Relaxed structures from a DFT study of C on Al's site in Al2O3 (R-3c)

They can include metastable forms, forms that only their symmetry keeps from distorting, and reference structures, such as a clean host or a free molecule. Many lattices were held, and may come from another functional. Learned potentials proposed many of the starting structures, and made any amorphous part.

A supercell with the defect (31 Al, 1 C and 48 O atoms, charge +1), relaxed in r2SCAN:
80
Lattice="4.7596 8.2438 0 9.5191 0 0 4.7596 -2.7479 -8.6642" pbc="T T T"
Al 9.514 0.011 -8.436
Al 14.269 -0.008 -8.436
Al 11.909 4.119 -8.436
Al 16.657 4.122 -8.415
O 5.586 -1.389 -7.698
O 7.9 -0.022 -7.698
O 12.686 5.534 -7.698
O 12.598 -0.118 -7.578
O 10.254 1.514 -7.578
O 12.838 2.727 -7.579
O 8.09 2.789 -7.571
O 15.026 3.963 -7.571
O 17.334 5.615 -7.57
O 10.391 -1.372 -7.539
O 15.028 1.444 -7.54
O 10.272 4.051 -7.54
Al 7.224 1.354 -6.838
Al 11.897 1.374 -6.752
Al 14.216 5.432 -6.838
Al 9.492 5.58 -6.838
Al 11.853 -1.368 -6.262
Al 14.294 2.706 -6.262
Al 9.546 2.783 -6.262
O 4.034 -1.506 -5.409
C 7.138 -1.374 -5.411
O 8.436 -1.382 -5.385
O 6.496 -0.246 -5.385
O 11.134 0.118 -5.407
O 13.369 1.34 -5.407
O 8.578 1.38 -5.409
O 6.432 2.552 -5.408
O 11.193 2.662 -5.407
O 13.563 4.247 -5.41
O 8.85 4.293 -5.408
O 15.652 5.519 -5.408
O 11.242 5.749 -5.384
Al 7.138 4.122 -4.595
Al 4.693 -0.041 -4.514
Al 9.515 0.077 -4.515
Al 11.965 4.086 -4.515
Al 11.898 1.374 -4.083
Al 7.19 1.454 -4.018
Al 14.321 5.412 -4.018
Al 9.423 5.501 -4.018
O 3.287 -0.01 -3.25
O 5.513 1.22 -3.296
O 10.244 1.278 -3.25
O 7.91 2.913 -3.255
O 12.641 2.855 -3.25
O 5.704 4.058 -3.256
O 10.463 4.165 -3.297
O 7.8 5.395 -3.255
O 14.957 6.981 -3.296
O 8.04 0.024 -3.236
O 12.657 5.389 -3.235
O 10.235 6.954 -3.234
Al 4.762 2.705 -2.388
Al 9.553 2.772 -2.388
Al 7.099 6.888 -2.388
Al 11.898 6.87 -2.358
Al 4.733 -0.017 -1.879
Al 9.517 0.03 -1.879
Al 7.139 4.122 -1.909
Al 11.925 4.108 -1.88
O 1.647 -0.123 -1.107
O 6.393 -0.123 -1.067
O 4.041 1.488 -1.107
O 8.744 1.507 -1.121
O 6.223 2.737 -1.086
O 10.968 2.756 -1.107
O 4.073 4.038 -1.121
O 8.796 4.02 -1.087
O 6.397 5.607 -1.087
O 11.186 5.597 -1.068
O 8.6 6.819 -1.121
O 13.356 6.89 -1.067
Al 7.127 1.376 -0.238
Al 4.766 5.504 -0.238
Al 9.522 5.485 -0.238
Al 2.378 1.374 -0.067

A supercell with the defect (31 Al, 1 C and 48 O atoms, charge +1), relaxed in HSE06:
80
Lattice="4.7596 8.2438 0 9.5191 0 0 4.7596 -2.7479 -8.6642" pbc="T T T"
Al 9.515 0.012 -8.436
Al 14.268 -0.008 -8.435
Al 11.909 4.118 -8.436
Al 16.657 4.122 -8.415
O 5.585 -1.389 -7.701
O 7.9 -0.021 -7.702
O 12.686 5.534 -7.701
O 12.597 -0.118 -7.578
O 10.254 1.515 -7.578
O 12.839 2.726 -7.579
O 8.091 2.79 -7.572
O 15.026 3.962 -7.571
O 17.333 5.615 -7.571
O 10.391 -1.373 -7.54
O 15.029 1.444 -7.54
O 10.272 4.051 -7.54
Al 7.225 1.355 -6.841
Al 11.897 1.374 -6.753
Al 14.216 5.43 -6.841
Al 9.491 5.581 -6.841
Al 11.852 -1.368 -6.261
Al 14.295 2.705 -6.261
Al 9.547 2.784 -6.261
O 4.034 -1.506 -5.41
C 7.138 -1.374 -5.406
O 8.43 -1.382 -5.382
O 6.5 -0.252 -5.382
O 11.134 0.118 -5.407
O 13.37 1.339 -5.407
O 8.578 1.38 -5.41
O 6.433 2.551 -5.409
O 11.193 2.663 -5.407
O 13.563 4.247 -5.41
O 8.85 4.294 -5.409
O 15.652 5.518 -5.408
O 11.245 5.755 -5.382
Al 7.138 4.122 -4.596
Al 4.693 -0.042 -4.514
Al 9.515 0.078 -4.514
Al 11.966 4.086 -4.514
Al 11.898 1.374 -4.083
Al 7.189 1.454 -4.016
Al 14.321 5.412 -4.016
Al 9.423 5.5 -4.017
O 3.287 -0.01 -3.251
O 5.513 1.22 -3.296
O 10.244 1.278 -3.25
O 7.91 2.914 -3.256
O 12.641 2.855 -3.25
O 5.704 4.057 -3.256
O 10.464 4.166 -3.298
O 7.799 5.395 -3.256
O 14.955 6.981 -3.297
O 8.04 0.025 -3.234
O 12.658 5.388 -3.234
O 10.234 6.954 -3.234
Al 4.762 2.704 -2.389
Al 9.554 2.773 -2.389
Al 7.098 6.889 -2.389
Al 11.898 6.87 -2.358
Al 4.733 -0.017 -1.877
Al 9.517 0.031 -1.877
Al 7.138 4.122 -1.908
Al 11.926 4.108 -1.877
O 1.647 -0.124 -1.109
O 6.393 -0.123 -1.067
O 4.042 1.488 -1.109
O 8.743 1.507 -1.121
O 6.223 2.737 -1.086
O 10.967 2.757 -1.109
O 4.073 4.038 -1.122
O 8.796 4.02 -1.087
O 6.397 5.607 -1.087
O 11.187 5.597 -1.068
O 8.6 6.818 -1.121
O 13.356 6.89 -1.067
Al 7.127 1.376 -0.239
Al 4.766 5.505 -0.239
Al 9.522 5.484 -0.239
Al 2.378 1.374 -0.067

A supercell with the defect (31 Al, 1 C and 48 O atoms, charge +1), relaxed in PBEsol:
80
Lattice="4.7596 8.2438 0 9.5191 0 0 4.7596 -2.7479 -8.6642" pbc="T T T"
Al 9.514 0.012 -8.435
Al 14.268 -0.009 -8.434
Al 11.91 4.118 -8.435
Al 16.657 4.122 -8.412
O 5.591 -1.388 -7.692
O 7.898 -0.027 -7.693
O 12.681 5.538 -7.692
O 12.599 -0.119 -7.578
O 10.253 1.514 -7.578
O 12.839 2.727 -7.579
O 8.091 2.789 -7.569
O 15.025 3.963 -7.568
O 17.334 5.615 -7.568
O 10.394 -1.37 -7.54
O 15.025 1.445 -7.54
O 10.273 4.047 -7.539
Al 7.219 1.352 -6.836
Al 11.897 1.374 -6.753
Al 14.216 5.437 -6.836
Al 9.497 5.577 -6.836
Al 11.857 -1.368 -6.259
Al 14.292 2.71 -6.259
Al 9.544 2.779 -6.259
O 4.036 -1.506 -5.409
C 7.138 -1.374 -5.416
O 8.44 -1.386 -5.388
O 6.497 -0.241 -5.387
O 11.136 0.118 -5.407
O 13.368 1.341 -5.407
O 8.578 1.379 -5.409
O 6.432 2.549 -5.411
O 11.192 2.66 -5.407
O 13.563 4.248 -5.409
O 8.853 4.295 -5.41
O 15.649 5.52 -5.41
O 11.237 5.748 -5.387
Al 7.138 4.122 -4.602
Al 4.697 -0.038 -4.519
Al 9.516 0.072 -4.519
Al 11.961 4.088 -4.519
Al 11.898 1.374 -4.081
Al 7.19 1.451 -4.016
Al 14.318 5.413 -4.016
Al 9.425 5.502 -4.016
O 5.513 1.219 -3.295
O 7.911 2.917 -3.258
O 5.705 4.054 -3.259
O 10.465 4.166 -3.296
O 7.795 5.396 -3.258
O 14.955 6.982 -3.295
O 3.289 -0.009 -3.25
O 8.041 0.021 -3.236
O 10.243 1.276 -3.249
O 12.639 2.856 -3.249
O 12.654 5.389 -3.236
O 10.237 6.956 -3.235
Al 4.762 2.705 -2.391
Al 9.553 2.772 -2.391
Al 7.099 6.888 -2.391
Al 11.898 6.87 -2.36
Al 4.733 -0.016 -1.877
Al 9.518 0.031 -1.877
Al 7.138 4.122 -1.909
Al 11.925 4.106 -1.877
O 1.65 -0.121 -1.106
O 6.393 -0.124 -1.066
O 4.038 1.489 -1.106
O 8.742 1.509 -1.122
O 6.222 2.737 -1.088
O 10.968 2.752 -1.106
O 4.076 4.038 -1.123
O 8.798 4.019 -1.088
O 6.397 5.609 -1.089
O 11.188 5.598 -1.067
O 8.599 6.817 -1.122
O 13.355 6.89 -1.066
Al 7.125 1.376 -0.238
Al 4.766 5.506 -0.238
Al 9.523 5.484 -0.238
Al 2.378 1.374 -0.071

A supercell with the defect (31 Al, 1 C and 48 O atoms, charge +1), relaxed in RPBE:
80
Lattice="4.7596 8.2438 0 9.5191 0 0 4.7596 -2.7479 -8.6642" pbc="T T T"
Al 9.514 0.012 -8.433
Al 14.268 -0.009 -8.433
Al 11.91 4.119 -8.433
Al 16.657 4.122 -8.411
O 5.591 -1.386 -7.689
O 7.9 -0.027 -7.69
O 12.681 5.537 -7.689
O 12.601 -0.115 -7.577
O 10.255 1.51 -7.578
O 12.835 2.727 -7.578
O 8.087 2.789 -7.568
O 15.028 3.966 -7.567
O 17.336 5.612 -7.567
O 10.389 -1.369 -7.538
O 15.027 1.441 -7.538
O 10.276 4.051 -7.538
Al 7.219 1.35 -6.835
Al 11.897 1.374 -6.753
Al 14.215 5.437 -6.835
Al 9.498 5.578 -6.834
Al 11.858 -1.368 -6.258
Al 14.292 2.71 -6.258
Al 9.543 2.779 -6.258
O 4.033 -1.503 -5.409
C 7.138 -1.374 -5.422
O 8.445 -1.384 -5.397
O 6.494 -0.238 -5.396
O 11.134 0.114 -5.407
O 13.372 1.341 -5.407
O 8.582 1.379 -5.409
O 6.431 2.553 -5.41
O 11.19 2.664 -5.407
O 13.561 4.244 -5.41
O 8.85 4.292 -5.41
O 15.654 5.519 -5.409
O 11.236 5.744 -5.396
Al 7.138 4.122 -4.603
Al 4.697 -0.038 -4.518
Al 9.516 0.072 -4.518
Al 11.961 4.088 -4.519
Al 11.898 1.374 -4.081
Al 7.191 1.452 -4.016
Al 14.319 5.411 -4.016
Al 9.424 5.502 -4.016
O 5.515 1.221 -3.295
O 7.915 2.914 -3.258
O 5.701 4.053 -3.259
O 10.461 4.166 -3.296
O 7.796 5.4 -3.258
O 14.956 6.979 -3.295
O 3.285 -0.01 -3.25
O 8.037 0.021 -3.236
O 10.245 1.28 -3.249
O 12.641 2.853 -3.249
O 12.656 5.393 -3.236
O 10.239 6.953 -3.236
Al 4.762 2.703 -2.39
Al 9.554 2.773 -2.39
Al 7.098 6.889 -2.39
Al 11.898 6.87 -2.36
Al 4.732 -0.016 -1.876
Al 9.518 0.031 -1.876
Al 7.138 4.122 -1.909
Al 11.926 4.106 -1.877
O 1.649 -0.116 -1.106
O 6.39 -0.121 -1.065
O 4.034 1.486 -1.106
O 8.74 1.506 -1.121
O 6.225 2.736 -1.087
O 10.973 2.751 -1.106
O 4.073 4.042 -1.122
O 8.796 4.022 -1.088
O 6.395 5.606 -1.088
O 11.186 5.594 -1.066
O 8.604 6.816 -1.121
O 13.359 6.891 -1.065
Al 7.125 1.375 -0.237
Al 4.766 5.507 -0.237
Al 9.524 5.484 -0.237
Al 2.378 1.374 -0.069
